Relaxed crystal structures

NiCu2Zn (P4/mmm), relaxed in r2SCAN:
{"group": "P4/mmm", "cell": {"a": 3.543, "c": 3.665}, "sites": [["Zn", "1a", 0, 0, 0], ["Ni", "1c", 0.5, 0.5, 0], ["Cu", "2e", 0, 0.5, 0.5]]}

NiCu5Be2 (P4/mmm), relaxed in r2SCAN:
{"group": "P4/mmm", "cell": {"a": 2.572, "c": 12.449}, "sites": [["Ni", "1a", 0, 0, 0], ["Be", "2h", 0.5, 0.5, 0.1031], ["Cu", "2g", 0, 0, 0.2184], ["Cu", "2h", 0.5, 0.5, 0.3598], ["Cu", "1b", 0, 0, 0.5]]}

NiCu2Zn (I4/mmm), relaxed in r2SCAN:
{"group": "I4/mmm", "cell": {"a": 3.579, "c": 7.21}, "sites": [["Zn", "2a", 0, 0, 0], ["Ni", "2b", 0, 0, 0.5], ["Cu", "4d", 0, 0.5, 0.25]]}

NiPd3Cu4 (Im-3m), relaxed in r2SCAN:
{"group": "Im-3m", "cell": {"a": 5.894}, "sites": [["Ni", "2a", 0, 0, 0], ["Pd", "6b", 0, 0.5, 0.5], ["Cu", "8c", 0.25, 0.25, 0.25]]}

NiCu3Zn2 (P4/mmm), relaxed in r2SCAN:
{"group": "P4/mmm", "cell": {"a": 2.621, "c": 10.332}, "sites": [["Ni", "1a", 0, 0, 0], ["Zn", "2h", 0.5, 0.5, 0.1617], ["Cu", "2g", 0, 0, 0.3354], ["Cu", "1d", 0.5, 0.5, 0.5]]}

Ni2Cu5Al (P4/mmm), relaxed in r2SCAN:
{"group": "P4/mmm", "cell": {"a": 2.631, "c": 13.171}, "sites": [["Al", "1a", 0, 0, 0], ["Ni", "2h", 0.5, 0.5, 0.1206], ["Cu", "2g", 0, 0, 0.2462], ["Cu", "2h", 0.5, 0.5, 0.3727], ["Cu", "1b", 0, 0, 0.5]]}

Ni2Cu8Al (I4/mmm), relaxed in r2SCAN:
{"group": "I4/mmm", "cell": {"a": 2.607, "c": 36.96}, "sites": [["Al", "2a", 0, 0, 0], ["Ni", "4e", 0, 0, 0.4564], ["Cu", "4e", 0, 0, 0.0889], ["Cu", "4e", 0, 0, 0.3653], ["Cu", "4e", 0, 0, 0.1808], ["Cu", "4e", 0, 0, 0.2731]]}

Ni2Cu5Be (P4/mmm), relaxed in r2SCAN:
{"group": "P4/mmm", "cell": {"a": 2.533, "c": 13.217}, "sites": [["Be", "1a", 0, 0, 0], ["Ni", "2h", 0.5, 0.5, 0.1001], ["Cu", "2g", 0, 0, 0.2311], ["Cu", "2h", 0.5, 0.5, 0.3652], ["Cu", "1b", 0, 0, 0.5]]}

NiPdCu6Be (I4mm), relaxed in r2SCAN:
{"group": "I4mm", "cell": {"a": 2.652, "c": 28.86}, "sites": [["Be", "2a", 0, 0, 0], ["Ni", "2a", 0, 0, 0.5427], ["Cu", "2a", 0, 0, 0.0984], ["Cu", "2a", 0, 0, 0.6549], ["Cu", "2a", 0, 0, 0.2121], ["Cu", "2a", 0, 0, 0.7695], ["Cu", "2a", 0, 0, 0.3267], ["Cu", "2a", 0, 0, 0.8835], ["Pd", "2a", 0, 0, 0.4487]]}
